Relaxed point defects in KAlAs4 (Pnma)

Each is one defect in a periodic cell, named by the atoms that it adds and removes. Nearby atoms may have rearranged, and its site needn't be the most stable one. Unless it was free, the lattice is the bulk crystal's, which may come from another functional.

One Al vacancy (Al11As48K12, charge +1), loosely relaxed in r2SCAN:
71
Lattice="9.8059 0 0 0 11.351 0 0 0 16.7773" pbc="T T T"
As 9.547 0.933 0.835
As 9.458 4.747 0.846
As 9.45 8.517 0.773
K 6.6 6.609 1.147
K 6.649 2.858 1.177
K 6.633 10.411 1.152
As 3.102 2.76 1.845
As 3.151 6.656 1.808
As 3.076 10.458 1.891
Al 1.679 4.748 2.299
Al 1.594 8.502 2.3
As 1.586 0.948 2.56
As 5.722 0.959 3.79
As 5.593 4.717 3.842
As 5.725 8.518 3.778
As 4.018 2.791 4.134
As 4.042 6.681 4.1
As 4.129 10.425 4.141
As 8.88 3.417 4.306
As 8.99 10.231 4.299
As 8.978 6.132 4.376
As 0.702 8.512 4.589
As 1.128 4.676 4.717
Al 6.627 0.972 6.089
Al 6.622 8.498 6.096
Al 6.46 4.708 6.184
As 8.107 2.901 6.548
As 8.038 6.545 6.595
As 8.108 10.423 6.556
K 1.771 10.42 7.151
K 1.707 2.788 7.325
K 1.683 6.667 7.322
As 4.626 0.964 7.602
As 4.606 8.502 7.594
As 4.488 4.72 7.679
As 5.207 6.619 9.146
As 5.219 10.4 9.112
As 5.206 2.836 9.162
K 8.041 0.956 9.606
K 8.041 4.725 9.602
K 8.057 8.518 9.572
As 1.736 0.936 10.22
As 1.747 4.728 10.249
As 1.74 8.517 10.235
Al 3.238 10.405 10.642
Al 3.222 2.825 10.675
Al 3.231 6.63 10.673
As 8.975 6.625 12.224
As 8.975 10.414 12.23
As 8.997 2.837 12.256
As 0.809 0.919 12.5
As 0.8 4.723 12.522
As 0.788 8.501 12.506
As 5.703 0.94 12.733
As 5.701 4.703 12.721
As 5.72 8.507 12.715
As 4.069 2.835 13.003
As 4.099 6.633 12.993
As 4.084 10.414 12.976
Al 8.128 6.621 14.549
Al 8.144 2.827 14.579
Al 8.137 10.422 14.556
As 6.645 0.947 15.014
As 6.652 4.721 14.995
As 6.655 8.521 14.998
K 3.168 0.942 15.641
K 3.153 4.741 15.589
K 3.144 8.518 15.59
As 0.334 2.849 16.121
As 0.306 6.608 16.067
As 0.342 10.411 16.065

One Al vacancy (Al11As48K12, charge +3), loosely relaxed in r2SCAN:
71
Lattice="9.8059 0 0 0 11.351 0 0 0 16.7773" pbc="T T T"
As 9.47 8.514 0.715
As 9.586 0.95 0.776
As 9.495 4.727 0.756
K 6.671 2.817 1.146
K 6.666 6.601 1.136
K 6.721 10.389 1.158
As 3.214 6.625 1.771
As 3.145 2.715 1.874
As 1.809 0.665 2.239
Al 1.656 4.708 2.247
Al 1.477 8.204 2.311
As 5.597 0.844 3.827
As 5.662 4.687 3.751
As 5.597 8.56 3.805
As 4.065 6.614 4.086
As 4.067 2.802 4.157
As 9.052 2.893 4.191
As 4.022 10.394 4.224
As 9.054 10.387 4.237
As 9.111 6.63 4.275
As 0.842 0.954 4.489
As 0.91 4.719 4.596
As 0.923 8.539 4.642
Al 6.619 4.702 6.044
Al 6.637 0.906 6.095
Al 6.643 8.505 6.09
As 8.112 2.814 6.456
As 8.093 6.599 6.507
As 8.131 10.388 6.514
K 1.752 2.828 7.302
K 1.738 6.593 7.324
K 1.72 10.399 7.354
As 4.621 0.907 7.544
As 4.621 8.512 7.538
As 4.633 4.708 7.556
As 5.189 2.802 9.064
As 5.182 6.615 9.059
As 5.202 10.379 9.059
K 8.051 4.692 9.546
K 8.07 0.922 9.583
K 8.074 8.481 9.571
As 1.769 0.925 10.23
As 1.754 4.703 10.229
As 1.771 8.486 10.235
Al 3.247 2.822 10.649
Al 3.246 6.59 10.649
Al 3.247 10.385 10.653
As 9.012 2.807 12.214
As 8.995 6.596 12.191
As 9.011 10.384 12.207
As 0.828 0.902 12.505
As 0.811 4.694 12.502
As 0.812 8.465 12.499
As 5.767 0.914 12.715
As 5.793 4.682 12.694
As 5.782 8.482 12.698
As 4.153 2.828 12.945
As 4.175 6.592 12.936
As 4.153 10.387 12.946
Al 8.166 2.799 14.543
Al 8.155 6.599 14.52
Al 8.164 10.394 14.534
As 6.677 0.918 15.011
As 6.693 4.697 14.991
As 6.686 8.496 14.994
K 3.196 0.962 15.492
K 3.217 4.717 15.532
K 3.169 8.464 15.464
As 0.388 2.836 16.044
As 0.361 6.607 16.015
As 0.396 10.415 16.032

One Al vacancy (Al11As48K12, charge -1), loosely relaxed in r2SCAN:
71
Lattice="9.8059 0 0 0 11.351 0 0 0 16.7773" pbc="T T T"
As 9.448 4.783 0.706
As 9.456 8.471 0.696
K 6.81 2.792 1.091
K 6.613 6.624 1.065
K 6.835 10.457 1.097
As 3.136 6.618 1.769
As 3.053 2.779 1.859
As 3.052 10.471 1.869
As 1.364 0.947 2.085
Al 1.59 4.747 2.218
Al 1.594 8.49 2.214
As 5.692 4.698 3.733
As 5.699 8.537 3.739
As 5.708 0.942 3.765
As 4.097 6.632 4.028
As 4.074 2.827 4.103
As 4.078 10.437 4.105
As 9.041 2.859 4.277
As 9.009 6.627 4.303
As 9.038 10.398 4.274
As 0.87 0.934 4.559
As 0.846 4.74 4.584
As 0.843 8.485 4.576
Al 6.578 0.949 6.085
Al 6.562 4.721 6.068
Al 6.567 8.526 6.073
As 8.066 2.838 6.536
As 8.069 10.415 6.536
As 8.021 6.622 6.554
K 1.745 2.847 7.24
K 1.721 6.618 7.246
K 1.745 10.384 7.237
As 4.583 0.946 7.581
As 4.575 4.73 7.576
As 4.577 8.516 7.578
As 5.202 2.838 9.101
As 5.208 6.619 9.098
As 5.199 10.401 9.104
K 8.046 4.723 9.537
K 8.04 8.525 9.54
K 8.038 0.948 9.566
As 1.726 0.941 10.16
As 1.733 4.729 10.156
As 1.729 8.502 10.152
Al 3.208 2.836 10.614
Al 3.22 6.619 10.621
Al 3.204 10.397 10.616
As 8.957 2.842 12.197
As 8.943 6.625 12.15
As 8.961 10.408 12.194
As 0.782 0.932 12.441
As 0.766 4.72 12.431
As 0.769 8.495 12.427
As 5.678 0.928 12.646
As 5.69 4.704 12.676
As 5.688 8.507 12.677
As 4.056 2.835 12.934
As 4.05 10.41 12.937
As 4.069 6.624 12.951
Al 8.124 6.619 14.499
Al 8.207 2.838 14.581
Al 8.209 10.403 14.575
As 6.664 0.942 14.88
As 6.643 4.711 14.934
As 6.645 8.525 14.937
K 2.991 0.95 15.536
K 2.934 4.655 15.519
K 2.951 8.579 15.526
As 0.312 6.618 15.968
As 0.124 2.703 16.309
As 0.163 10.52 16.267

One Al vacancy (Al11As48K12, charge +2, atomic moments summing to 0.5 μB), loosely relaxed in r2SCAN:
71
Lattice="9.8059 0 0 0 11.351 0 0 0 16.7773" pbc="T T T"
As 9.467 8.507 0.714
As 9.564 0.949 0.779
As 9.487 4.727 0.76
K 6.668 2.813 1.145
K 6.669 6.597 1.137
K 6.728 10.385 1.152
As 3.211 6.616 1.774
As 3.13 2.716 1.862
As 1.777 0.667 2.235
Al 1.649 4.7 2.253
Al 1.47 8.19 2.317
As 5.661 0.856 3.787
As 5.677 4.678 3.751
As 5.659 8.527 3.767
As 4.085 2.785 4.137
As 4.087 6.612 4.083
As 9.021 2.888 4.201
As 9.018 10.387 4.24
As 9.075 6.624 4.284
As 4.131 10.383 4.352
As 0.816 0.948 4.491
As 0.88 4.715 4.595
As 0.887 8.537 4.639
Al 6.594 0.914 6.092
Al 6.588 4.693 6.07
Al 6.585 8.503 6.089
As 8.097 2.808 6.474
As 8.062 6.599 6.514
As 8.094 10.387 6.511
K 1.762 2.825 7.287
K 1.744 6.592 7.314
K 1.749 10.402 7.331
As 4.607 0.929 7.582
As 4.609 4.706 7.579
As 4.594 8.492 7.574
As 5.246 2.821 9.099
As 5.245 6.596 9.093
As 5.238 10.379 9.086
K 8.08 4.698 9.548
K 8.08 0.928 9.565
K 8.082 8.49 9.555
As 1.779 0.927 10.222
As 1.775 4.707 10.225
As 1.781 8.491 10.227
Al 3.274 2.82 10.631
Al 3.276 6.598 10.631
Al 3.271 10.387 10.632
As 9.014 2.813 12.212
As 8.999 6.602 12.188
As 9.015 10.388 12.204
As 0.833 0.906 12.49
As 0.82 4.697 12.493
As 0.819 8.468 12.49
As 5.764 0.915 12.706
As 5.787 4.69 12.692
As 5.777 8.491 12.692
As 4.15 2.832 12.943
As 4.169 6.602 12.937
As 4.142 10.393 12.946
Al 8.163 2.807 14.536
Al 8.151 6.603 14.511
Al 8.163 10.394 14.524
As 6.677 0.922 15.001
As 6.688 4.703 14.988
As 6.681 8.499 14.989
K 3.181 0.971 15.486
K 3.198 4.719 15.518
K 3.154 8.465 15.46
As 0.376 2.836 16.044
As 0.352 6.602 16.01
As 0.386 10.416 16.033

One As vacancy (Al12As47K12, charge +1), loosely relaxed in r2SCAN:
71
Lattice="9.8059 0 0 0 11.351 0 0 0 16.7773" pbc="T T T"
As 9.654 1.003 0.78
As 9.68 4.656 0.79
As 9.498 8.508 0.772
K 6.859 2.841 1.187
K 6.718 6.576 1.172
K 6.713 10.442 1.176
As 3.183 6.563 1.81
As 3.17 10.466 1.804
Al 1.67 8.507 2.251
Al 1.772 1.034 2.397
Al 1.808 4.616 2.406
As 5.511 1.064 3.73
As 5.506 4.621 3.74
As 5.755 8.51 3.73
As 3.681 2.872 3.957
As 4.105 6.665 4.073
As 4.109 10.395 4.063
As 9.035 6.633 4.229
As 9.049 10.441 4.24
As 9.042 2.852 4.333
As 0.837 8.514 4.588
As 0.859 0.96 4.681
As 0.854 4.72 4.671
Al 6.485 0.993 6.049
Al 6.469 4.675 6.047
Al 6.557 8.511 6.059
As 7.982 6.582 6.452
As 8.003 10.446 6.458
As 7.998 2.843 6.553
K 1.7 2.841 7.336
K 1.711 6.638 7.288
K 1.726 10.386 7.293
As 4.546 0.949 7.613
As 4.54 4.728 7.623
As 4.583 8.514 7.591
As 5.208 2.835 9.127
As 5.22 6.624 9.115
As 5.215 10.403 9.113
K 8.053 0.94 9.527
K 8.051 4.737 9.529
K 8.053 8.513 9.53
As 1.753 0.937 10.228
As 1.755 4.731 10.228
As 1.74 8.51 10.226
Al 3.245 6.629 10.649
Al 3.236 2.834 10.659
Al 3.243 10.395 10.65
As 8.966 2.839 12.187
As 8.967 6.62 12.213
As 8.965 10.408 12.21
As 0.78 0.928 12.486
As 0.782 4.711 12.486
As 0.783 8.495 12.494
As 5.712 0.931 12.719
As 5.71 4.713 12.72
As 5.745 8.495 12.721
As 4.084 2.84 12.985
As 4.101 6.638 12.974
As 4.105 10.392 12.974
Al 8.129 2.834 14.517
Al 8.156 6.601 14.555
Al 8.155 10.416 14.552
As 6.655 0.945 14.999
As 6.654 4.72 14.998
As 6.687 8.507 15.006
K 3.154 0.905 15.535
K 3.155 4.769 15.536
K 3.209 8.512 15.62
As 0.378 2.83 15.955
As 0.369 6.61 16.055
As 0.368 10.402 16.05

One As vacancy (Al12As47K12, charge -1), relaxed in r2SCAN:
71
Lattice="9.8059 0 0 0 11.351 0 0 0 16.7773" pbc="T T T"
As 9.618 0.944 0.789
As 9.567 4.709 0.779
As 9.575 8.531 0.783
K 6.7 6.612 1.164
K 6.711 2.795 1.349
K 6.731 10.418 1.347
As 3.171 6.623 1.831
As 3.318 2.819 2.01
As 3.327 10.436 1.985
Al 1.805 0.945 2.349
Al 1.76 4.692 2.317
Al 1.772 8.562 2.318
As 5.764 4.8 3.814
As 5.776 8.425 3.809
As 4.124 6.615 4.1
As 8.961 2.823 4.198
As 4.452 10.441 4.24
As 8.983 10.429 4.211
As 4.367 2.854 4.294
As 9.029 6.634 4.337
As 0.781 0.949 4.592
As 0.789 4.691 4.599
As 0.815 8.549 4.605
Al 6.037 0.952 5.531
Al 6.597 4.791 6.115
Al 6.593 8.457 6.111
As 7.773 2.674 6.335
As 7.778 10.568 6.338
As 8.147 6.624 6.642
K 1.689 2.859 7.196
K 1.773 6.617 7.188
K 1.686 10.39 7.199
As 4.413 0.947 7.506
As 4.577 4.766 7.597
As 4.575 8.478 7.595
As 5.169 2.799 9.036
As 5.17 10.44 9.031
As 5.207 6.622 9.172
K 8.016 0.948 9.377
K 8.011 4.694 9.511
K 8.014 8.551 9.503
As 1.717 0.944 10.185
As 1.731 4.724 10.203
As 1.732 8.514 10.2
Al 3.227 2.828 10.613
Al 3.228 10.414 10.61
Al 3.214 6.621 10.661
As 8.923 2.83 12.178
As 8.935 6.625 12.182
As 8.918 10.42 12.177
As 0.749 0.93 12.448
As 0.749 4.704 12.46
As 0.747 8.509 12.458
As 5.69 0.933 12.734
As 5.671 4.721 12.723
As 5.672 8.497 12.722
As 4.048 2.836 12.971
As 4.038 6.629 13.01
As 4.048 10.418 12.968
Al 8.138 2.826 14.542
Al 8.147 6.623 14.54
Al 8.139 10.412 14.542
As 6.647 0.942 15.011
As 6.66 4.722 14.987
As 6.657 8.516 14.987
K 3.215 0.951 15.731
K 3.202 4.714 15.706
K 3.203 8.539 15.705
As 0.358 2.832 16.008
As 0.355 6.619 16.032
As 0.36 10.407 16.008

One As vacancy (Al12As47K12, charge -3), loosely relaxed in r2SCAN:
71
Lattice="9.8059 0 0 0 11.351 0 0 0 16.7773" pbc="T T T"
As 9.504 0.941 0.71
As 9.524 4.721 0.715
As 9.559 8.507 0.734
K 6.567 2.842 1.296
K 6.698 10.396 1.257
K 6.699 6.498 1.454
As 3.214 2.822 1.63
As 3.216 6.615 1.883
As 3.22 10.428 1.868
Al 1.778 1.043 2.187
Al 1.805 4.624 2.191
Al 1.76 8.517 2.292
As 5.906 0.937 3.816
As 5.774 8.528 3.84
As 5.503 4.535 3.963
As 4.285 10.498 4.119
As 4.203 6.589 4.177
As 8.987 2.852 4.299
As 9.024 6.614 4.305
As 8.969 10.457 4.315
As 0.833 0.972 4.498
As 0.845 4.71 4.494
As 0.831 8.512 4.564
Al 6.644 0.951 6.091
Al 6.608 4.738 6.068
Al 6.655 8.535 6.138
As 8.114 2.855 6.603
As 8.116 6.619 6.596
As 8.141 10.418 6.648
K 1.811 2.855 7.097
K 1.841 6.613 7.075
K 1.835 10.418 7.079
As 4.64 0.963 7.635
As 4.659 4.753 7.67
As 4.646 8.521 7.665
As 5.219 2.835 9.196
As 5.223 6.65 9.233
As 5.214 10.424 9.19
K 8.046 4.739 9.436
K 8.062 0.963 9.452
K 8.075 8.517 9.454
As 1.714 0.95 10.171
As 1.716 4.737 10.169
As 1.707 8.517 10.153
Al 3.196 2.843 10.636
Al 3.19 10.404 10.64
Al 3.19 6.636 10.65
As 8.874 2.852 12.144
As 8.88 6.631 12.148
As 8.877 10.413 12.142
As 0.699 0.941 12.421
As 0.705 4.719 12.422
As 0.706 8.507 12.41
As 5.595 0.927 12.701
As 5.591 4.729 12.711
As 5.599 8.498 12.728
As 3.97 2.845 12.994
As 3.959 6.635 13.015
As 3.965 10.403 13.004
Al 8.079 2.841 14.515
Al 8.099 6.625 14.518
Al 8.092 10.4 14.505
As 6.605 0.938 14.947
As 6.607 4.739 14.96
As 6.612 8.509 14.977
K 3.135 0.957 15.692
K 3.148 4.718 15.71
K 3.193 8.512 15.779
As 0.29 2.829 15.953
As 0.318 6.617 15.963
As 0.307 10.396 15.956

One As vacancy (Al12As47K12, charge -2, atomic moments summing to 0.5 μB), relaxed in r2SCAN:
71
Lattice="9.8059 0 0 0 11.351 0 0 0 16.7773" pbc="T T T"
As 9.567 0.971 0.739
As 9.532 4.73 0.727
As 9.525 8.526 0.734
K 6.703 10.406 1.222
K 6.656 2.802 1.277
K 6.69 6.579 1.312
As 3.293 2.897 1.836
As 3.181 6.655 1.827
As 3.199 10.436 1.85
Al 1.775 4.683 2.222
Al 1.811 1.06 2.257
Al 1.718 8.542 2.27
As 5.865 0.866 3.806
As 5.554 4.628 3.788
As 5.74 8.534 3.818
As 4.157 6.604 4.099
As 4.218 10.474 4.107
As 9.005 2.841 4.286
As 9.025 6.61 4.273
As 9.013 10.423 4.326
As 0.844 0.969 4.547
As 0.841 4.715 4.527
As 0.849 8.487 4.574
Al 6.517 4.677 6.031
Al 6.625 0.906 6.077
Al 6.614 8.527 6.121
As 8.03 6.574 6.527
As 8.065 2.838 6.562
As 8.134 10.382 6.637
K 1.783 6.608 7.136
K 1.814 10.407 7.127
K 1.753 2.84 7.168
As 4.634 0.942 7.633
As 4.597 4.726 7.661
As 4.62 8.512 7.658
As 5.221 2.829 9.181
As 5.218 6.619 9.191
As 5.215 10.406 9.189
K 8.056 4.731 9.436
K 8.063 0.951 9.455
K 8.071 8.501 9.461
As 1.724 0.946 10.181
As 1.723 4.733 10.18
As 1.719 8.511 10.174
Al 3.205 2.839 10.646
Al 3.203 6.626 10.656
Al 3.199 10.403 10.654
As 8.889 2.851 12.147
As 8.897 6.627 12.154
As 8.897 10.413 12.153
As 0.715 0.942 12.431
As 0.719 4.717 12.432
As 0.721 8.502 12.43
As 5.615 0.935 12.714
As 5.616 4.723 12.721
As 5.614 8.506 12.727
As 3.987 2.847 13.003
As 3.987 6.63 13.015
As 3.984 10.417 13.014
Al 8.096 2.844 14.511
Al 8.111 6.626 14.517
Al 8.11 10.411 14.513
As 6.621 0.946 14.961
As 6.622 4.738 14.972
As 6.628 8.516 14.976
K 3.164 0.987 15.74
K 3.173 4.721 15.735
K 3.181 8.528 15.729
As 0.311 2.85 15.955
As 0.323 6.631 15.98
As 0.324 10.416 15.977

One interstitial K atom (Al12As48K13, charge +1), relaxed in r2SCAN:
73
Lattice="9.8059 0 0 0 11.351 0 0 0 16.7773" pbc="T T T"
K 5.01 4.783 0.575
As 9.578 0.886 0.692
As 9.518 4.781 0.732
As 9.578 8.681 0.694
K 6.589 10.457 1.117
K 7.143 2.662 1.495
K 7.142 6.897 1.484
As 3.214 10.461 1.834
As 3.086 2.836 1.869
As 3.082 6.731 1.871
Al 1.669 0.926 2.291
Al 1.659 4.78 2.283
Al 1.67 8.641 2.293
As 5.742 0.968 3.839
As 5.757 4.778 3.788
As 5.741 8.587 3.838
As 4.134 2.895 4.103
As 4.136 6.696 4.104
As 4.112 10.47 4.116
As 9.075 2.901 4.343
As 9.075 6.69 4.339
As 9.017 10.472 4.346
As 0.859 0.969 4.619
As 0.882 4.778 4.626
As 0.857 8.59 4.62
Al 6.605 4.782 6.128
Al 6.591 0.997 6.159
Al 6.592 8.571 6.157
As 8.081 2.892 6.583
As 8.081 6.677 6.577
As 8.073 10.461 6.607
K 1.77 2.879 7.258
K 1.768 6.682 7.259
K 1.753 10.458 7.284
As 4.6 0.993 7.641
As 4.602 4.785 7.604
As 4.601 8.576 7.64
As 5.243 2.899 9.13
As 5.243 6.666 9.129
As 5.255 10.458 9.158
K 8.094 0.994 9.512
K 8.09 4.787 9.518
K 8.097 8.575 9.508
As 1.776 0.992 10.189
As 1.77 4.781 10.174
As 1.78 8.572 10.19
Al 3.253 2.886 10.629
Al 3.254 6.678 10.63
Al 3.264 10.459 10.654
As 8.956 2.864 12.132
As 8.955 6.715 12.135
As 8.982 10.459 12.149
As 0.796 0.984 12.439
As 0.729 4.772 12.392
As 0.801 8.552 12.442
As 5.747 4.77 12.584
As 5.741 0.961 12.699
As 5.741 8.582 12.705
As 4.148 2.883 12.934
As 4.147 6.692 12.934
As 4.091 10.466 12.99
Al 8.176 2.849 14.476
Al 8.175 6.718 14.478
Al 8.165 10.457 14.49
As 6.764 4.782 14.81
As 6.683 0.993 14.979
K 2.67 4.79 15.048
As 6.682 8.569 14.986
K 3.252 1.019 15.635
K 3.25 8.552 15.636
As 0.44 10.457 15.885
As 0.33 2.845 16.019
As 0.328 6.719 16.022

One interstitial Al atom (Al13As48K12, charge +1), loosely relaxed in r2SCAN:
73
Lattice="9.8059 0 0 0 11.351 0 0 0 16.7773" pbc="T T T"
As 9.484 8.526 0.726
As 9.486 0.937 0.759
As 9.502 4.735 0.796
K 6.646 6.563 1.043
K 6.648 2.894 1.06
K 6.695 10.402 1.06
As 3.2 2.836 1.768
As 3.196 6.629 1.77
As 3.148 10.401 1.771
Al 1.633 8.418 2.23
Al 1.655 1.038 2.252
Al 1.721 4.73 2.264
As 5.949 1.081 3.731
As 5.952 8.342 3.723
As 5.651 4.738 3.827
As 4.59 10.394 3.856
As 4.097 2.803 4.052
As 4.084 6.69 4.055
Al 2.21 10.371 4.24
As 8.828 3.413 4.325
As 8.782 5.986 4.315
As 9.006 10.441 4.301
As 0.878 0.948 4.629
As 0.794 8.503 4.579
As 1.054 4.734 4.654
Al 6.618 0.975 6.126
Al 6.628 8.465 6.118
Al 6.439 4.721 6.191
As 8.04 2.913 6.592
As 8.044 6.525 6.589
As 8.061 10.399 6.571
K 1.658 2.821 7.32
K 1.661 6.663 7.302
As 4.554 0.95 7.544
As 4.564 8.514 7.544
K 1.556 10.399 7.527
As 4.436 4.734 7.637
As 5.163 2.832 9.095
As 5.164 6.628 9.098
As 5.181 10.408 9.069
K 7.995 0.968 9.592
K 8.005 4.73 9.579
K 7.992 8.5 9.593
As 1.726 0.946 10.242
As 1.728 4.732 10.221
As 1.725 8.514 10.245
Al 3.212 2.837 10.647
Al 3.213 6.627 10.649
Al 3.23 10.407 10.645
As 8.971 2.845 12.208
As 8.967 6.624 12.199
As 8.953 10.414 12.186
As 0.771 0.927 12.5
As 0.786 4.719 12.492
As 0.765 8.507 12.501
As 5.712 0.943 12.686
As 5.701 4.719 12.673
As 5.715 8.496 12.681
As 4.082 2.847 12.958
As 4.086 6.629 12.961
As 4.1 10.412 12.956
Al 8.13 2.843 14.529
Al 8.128 6.619 14.519
Al 8.122 10.412 14.51
As 6.638 4.73 14.945
As 6.641 0.95 14.965
As 6.645 8.513 14.96
K 3.149 0.964 15.557
K 3.157 4.733 15.571
K 3.145 8.507 15.553
As 0.318 2.846 16.044
As 0.32 6.608 16.024
As 0.332 10.417 15.995

One interstitial Al atom (Al13As48K12, charge +3), loosely relaxed in r2SCAN:
73
Lattice="9.8059 0 0 0 11.351 0 0 0 16.7773" pbc="T T T"
K 6.398 6.493 0.836
K 6.395 10.526 0.836
As 9.41 0.974 0.877
As 9.419 4.702 0.867
As 9.556 8.514 0.935
K 6.567 2.836 0.981
As 3.17 10.419 1.744
As 3.161 2.839 1.778
As 3.17 6.603 1.75
Al 1.683 0.952 2.233
Al 1.682 4.718 2.235
Al 1.812 8.511 2.368
Al 8.213 8.51 3.071
As 5.85 0.981 3.705
As 5.861 4.694 3.704
As 5.82 8.508 3.816
As 4.192 2.856 4.013
As 4.225 6.56 3.959
As 4.23 10.486 3.955
As 9.074 2.83 4.315
As 0.924 0.939 4.594
As 0.921 4.697 4.594
As 9.25 6.736 4.569
As 9.237 10.285 4.564
As 1.193 8.502 4.806
Al 6.596 0.97 6.081
Al 6.605 4.709 6.081
Al 6.566 8.509 6.212
As 8.1 2.836 6.56
As 8.05 6.623 6.679
As 8.037 10.405 6.675
K 1.708 2.834 7.35
K 1.715 6.56 7.443
K 1.706 10.449 7.446
As 4.577 0.943 7.53
As 4.587 4.726 7.533
As 4.51 8.507 7.569
As 5.221 2.829 9.043
As 5.224 10.401 9.046
As 5.227 6.613 9.052
K 8.05 0.952 9.655
K 8.055 4.716 9.65
K 8.051 8.509 9.699
As 1.762 0.938 10.214
As 1.76 4.716 10.212
As 1.767 8.502 10.211
Al 3.257 2.828 10.595
Al 3.257 6.606 10.616
Al 3.257 10.398 10.614
As 9.07 2.834 12.229
As 9.088 6.619 12.256
As 9.086 10.397 12.254
As 0.883 0.931 12.504
As 0.885 4.698 12.504
As 0.9 8.491 12.512
As 5.707 0.924 12.613
As 5.708 4.707 12.616
As 5.695 8.492 12.633
As 4.1 2.834 12.908
As 4.095 6.611 12.927
As 4.094 10.407 12.926
Al 8.134 2.833 14.501
Al 8.088 6.618 14.505
Al 8.089 10.401 14.505
As 6.627 0.956 14.883
As 6.628 4.706 14.885
As 6.612 8.507 14.91
K 3.099 0.959 15.497
K 3.087 4.712 15.497
K 3.06 8.513 15.471
As 0.253 2.831 16.101
As 0.172 6.613 16.159
As 0.173 10.419 16.16

One interstitial Al atom (Al13As48K12, charge -1), loosely relaxed in r2SCAN:
73
Lattice="9.8059 0 0 0 11.351 0 0 0 16.7773" pbc="T T T"
As 9.363 1.004 0.729
As 9.242 8.552 0.683
As 9.529 4.786 0.806
K 6.482 6.475 0.998
K 6.444 10.33 1.185
K 6.629 2.806 1.253
As 3.099 6.85 1.56
As 2.964 10.494 1.693
As 3.204 2.885 1.803
Al 1.465 8.564 2.074
Al 1.581 1.073 2.194
Al 1.827 4.869 2.262
Al 3.956 8.219 3.433
As 5.613 0.753 3.843
As 5.736 4.655 3.849
As 6.381 8.003 3.821
As 4.135 2.764 4.107
As 3.607 10.605 4.098
As 9.064 2.947 4.279
As 9.051 10.448 4.32
As 9.179 6.587 4.374
As 0.842 1.007 4.535
As 0.954 8.55 4.514
As 1.043 4.697 4.602
As 4.738 6.551 5.057
Al 6.616 0.879 6.114
Al 6.733 4.713 6.14
Al 6.788 8.424 6.173
As 8.137 2.768 6.55
As 8.172 10.401 6.615
As 8.311 6.541 6.68
K 1.841 2.825 7.189
K 1.876 6.641 7.21
K 1.789 10.437 7.175
As 4.724 4.703 7.627
As 4.728 8.528 7.6
As 4.657 0.944 7.672
As 5.249 6.622 9.144
As 5.259 2.801 9.219
As 5.263 10.418 9.194
K 8.092 0.948 9.482
K 8.08 4.695 9.495
K 8.086 8.509 9.507
As 1.718 0.954 10.152
As 1.731 4.73 10.157
As 1.732 8.529 10.159
Al 3.212 2.834 10.618
Al 3.213 6.629 10.59
Al 3.219 10.426 10.606
As 8.932 6.626 12.143
As 8.934 10.423 12.148
As 8.947 2.85 12.164
As 0.765 0.936 12.424
As 0.766 4.729 12.425
As 0.749 8.507 12.42
As 5.602 8.53 12.643
As 5.608 0.974 12.688
As 5.589 4.724 12.652
As 3.985 6.648 12.936
As 3.964 2.864 12.976
As 3.989 10.448 12.956
Al 8.08 2.865 14.493
Al 8.038 6.624 14.461
Al 8.053 10.432 14.468
As 6.594 0.972 14.95
As 6.564 4.728 14.9
As 6.573 8.53 14.896
K 3.003 8.567 15.495
K 3.103 1.007 15.622
K 3.05 4.802 15.599
As 0.248 2.889 16.01
As 0.182 6.673 15.99
As 0.199 10.451 16.008

One interstitial Al atom (Al13As48K12, charge -3), loosely relaxed in r2SCAN:
73
Lattice="9.8059 0 0 0 11.351 0 0 0 16.7773" pbc="T T T"
As 9.503 0.963 0.662
As 9.616 4.729 0.725
As 9.528 8.513 0.679
K 6.743 6.545 1.17
K 6.626 10.411 1.217
K 6.727 2.858 1.258
As 3.167 10.44 1.465
As 3.276 6.649 1.818
As 3.257 2.826 1.875
Al 1.729 0.923 2.16
Al 1.765 8.543 2.196
Al 1.792 4.747 2.3
As 6.167 8.35 3.745
As 6.021 1.037 3.883
As 5.8 4.722 3.894
As 2.852 10.254 3.92
As 4.27 6.751 4.082
As 4.235 2.806 4.155
As 8.897 2.925 4.317
As 8.914 10.415 4.264
As 0.786 0.922 4.432
As 8.883 6.485 4.361
As 0.695 8.421 4.435
As 0.836 4.72 4.567
Al 5.022 10.312 4.826
Al 6.744 8.42 6.135
Al 6.717 1.016 6.21
Al 6.615 4.727 6.247
As 8.15 10.397 6.596
As 8.193 2.886 6.68
As 8.169 6.556 6.722
As 4.541 9.025 7.019
K 1.865 2.865 7.091
K 2.01 6.712 7.054
K 1.628 10.483 7.154
As 4.647 1.025 7.619
As 4.65 4.773 7.779
As 5.197 10.393 8.954
As 5.256 2.855 9.203
As 5.336 6.461 9.379
K 8.037 0.932 9.502
K 8.103 4.697 9.532
K 8.01 8.477 9.506
As 1.763 0.936 10.156
As 1.741 4.726 10.154
As 1.768 8.468 10.159
Al 3.256 10.371 10.531
Al 3.239 2.85 10.615
Al 3.293 6.571 10.626
As 8.951 2.829 12.15
As 8.935 10.399 12.125
As 8.95 6.618 12.155
As 0.77 0.912 12.41
As 0.779 4.704 12.415
As 0.772 8.502 12.406
As 5.656 0.956 12.657
As 5.641 4.739 12.703
As 5.647 8.467 12.681
As 4.044 10.407 12.897
As 4.014 2.852 12.972
As 4 6.622 13.021
Al 8.122 2.848 14.49
Al 8.122 6.606 14.495
Al 8.109 10.403 14.468
As 6.638 0.948 14.928
As 6.641 8.508 14.942
As 6.651 4.721 14.992
K 3.158 0.971 15.566
K 3.142 8.508 15.597
K 3.22 4.726 15.72
As 0.348 2.849 15.929
As 0.342 6.613 15.94
As 0.307 10.412 15.927
